Relaxed point defects in Pb2Ru2O7 (Fd-3m)

Each is one defect in a periodic cell, named by the atoms that it adds and removes. Nearby atoms may have rearranged, and its site needn't be the most stable one. Unless it was free, the lattice is the bulk crystal's, which may come from another functional.

One O vacancy (O55Pb16Ru16), relaxed in r2SCAN:
87
Lattice="10.328 0 0 0 -10.328 0 0 0 -10.3427" pbc="T T T"
Pb 5.149 -10.298 -10.32
Pb 7.735 -7.745 -10.325
Pb 0.011 -5.165 -10.325
Pb 2.597 -2.611 -10.321
O 3.873 -6.455 -9.665
O 9.037 -1.291 -9.617
O 1.269 -7.072 -9.074
O 6.476 -5.839 -9.073
O 6.464 -1.876 -9.051
O 1.283 -0.706 -9.05
O 3.34 -9.036 -9.048
O 9.532 -9.038 -9.048
O 4.406 -3.874 -9.047
O 8.542 -3.873 -9.048
O 6.325 -8.867 -8.894
O 1.421 -4.043 -8.893
O 9.037 -6.455 -8.512
O 3.873 -1.291 -8.492
Ru 10.318 -7.75 -7.765
Ru 7.756 -5.16 -7.765
Ru 5.178 -2.569 -7.767
Ru 2.569 -0.012 -7.767
Pb 7.732 -10.301 -7.749
Pb 5.052 -7.699 -7.683
Pb 2.696 -5.208 -7.682
Pb 0.014 -2.608 -7.749
O 1.28 -9.045 -7.042
O 6.466 -3.865 -7.042
O 3.873 -9.595 -6.464
O 9.037 -8.543 -6.464
O 0.629 -6.455 -6.464
O 7.117 -6.455 -6.465
O 9.037 -4.367 -6.464
O 3.873 -3.313 -6.464
O 1.863 -1.291 -6.464
O 5.883 -1.291 -6.464
O 9.037 -1.291 -6.464
O 6.466 -9.045 -5.887
O 1.28 -3.865 -5.887
Pb 0.014 -10.301 -5.18
Ru 7.756 -7.75 -5.164
Pb 2.694 -7.699 -5.246
Pb 5.05 -5.208 -5.247
Ru 10.318 -5.16 -5.164
Ru 2.568 -2.569 -5.162
Pb 7.732 -2.608 -5.179
Ru 5.177 -0.012 -5.162
O 9.037 -6.455 -4.416
O 3.873 -1.291 -4.437
O 1.421 -8.867 -4.034
O 6.325 -4.043 -4.035
O 4.406 -9.036 -3.88
O 8.542 -9.038 -3.88
O 6.477 -7.072 -3.854
O 1.27 -5.839 -3.856
O 3.34 -3.874 -3.881
O 9.532 -3.873 -3.88
O 1.282 -1.876 -3.878
O 6.463 -0.706 -3.878
O 3.873 -6.455 -3.263
O 9.037 -1.291 -3.311
Pb 2.597 -10.298 -2.608
Pb 0.011 -7.745 -2.603
Ru 5.178 -7.749 -2.573
Ru 2.568 -5.161 -2.573
Pb 7.735 -5.165 -2.604
Pb 5.149 -2.611 -2.608
Ru 10.322 -2.574 -2.579
Ru 7.752 -0.008 -2.579
O 6.461 -9.036 -1.843
O 1.285 -3.874 -1.843
O 9.037 -9.555 -1.293
O 3.873 -8.534 -1.293
O 1.857 -6.455 -1.293
O 5.889 -6.455 -1.293
O 9.037 -6.455 -1.293
O 3.873 -4.376 -1.293
O 9.037 -3.355 -1.293
O 0.676 -1.291 -1.293
O 3.873 -1.291 -1.293
O 7.07 -1.291 -1.293
O 1.285 -9.036 -0.743
O 6.461 -3.874 -0.742
Ru 2.568 -7.749 -0.013
Ru 5.178 -5.161 -0.012
Ru 7.752 -2.574 -0.007
Ru 10.322 -0.008 -0.007
